Relaxed structures: GaSe on HfSe2

In the stack, the two sheets are strained by up to about 3% to share a cell.

The stack (Ga14Hf7Se28), relaxed in r2SCAN+rVV10:
49
Lattice="9.9262 0 0 4.9631 8.5963 0 0 0 25.3865" pbc="T T F"
Se 4.254 0.817 6.999
Se 10.636 2.047 6.999
Se 7.091 3.276 6.999
Se 3.544 4.504 6.999
Se 9.926 5.73 7.001
Se 6.381 6.959 6.999
Se 12.763 8.187 6.999
Hf 0 0 8.56
Hf 6.381 1.227 8.557
Hf 2.835 2.456 8.557
Hf 9.217 3.684 8.557
Hf 5.673 4.913 8.558
Hf 12.054 6.14 8.557
Hf 8.508 7.369 8.558
Se 2.128 0.406 10.118
Se 8.51 1.642 10.114
Se 4.96 2.864 10.103
Se 11.343 4.092 10.12
Se 7.797 5.324 10.118
Se 4.253 6.55 10.12
Se 10.64 7.777 10.113
Se 8.107 0.574 13.629
Se 1.727 1.812 13.624
Se 5.276 3.037 13.64
Se 8.821 4.261 13.625
Se 12.363 5.492 13.622
Se 5.984 6.72 13.621
Se 9.523 7.948 13.628
Ga 0.313 0.171 14.788
Ga 3.853 1.394 14.791
Ga 7.403 2.626 14.792
Ga 10.946 3.857 14.79
Ga 4.562 5.084 14.79
Ga 8.105 6.311 14.789
Ga 11.656 7.536 14.79
Ga 0.313 0.172 17.223
Ga 3.855 1.395 17.223
Ga 7.402 2.626 17.222
Ga 10.946 3.857 17.222
Ga 4.562 5.082 17.222
Ga 8.106 6.311 17.223
Ga 11.655 7.537 17.222
Se 8.109 0.578 18.386
Se 1.728 1.809 18.386
Se 5.274 3.035 18.384
Se 8.818 4.264 18.386
Se 12.363 5.492 18.387
Se 5.981 6.72 18.386
Se 9.526 7.946 18.385
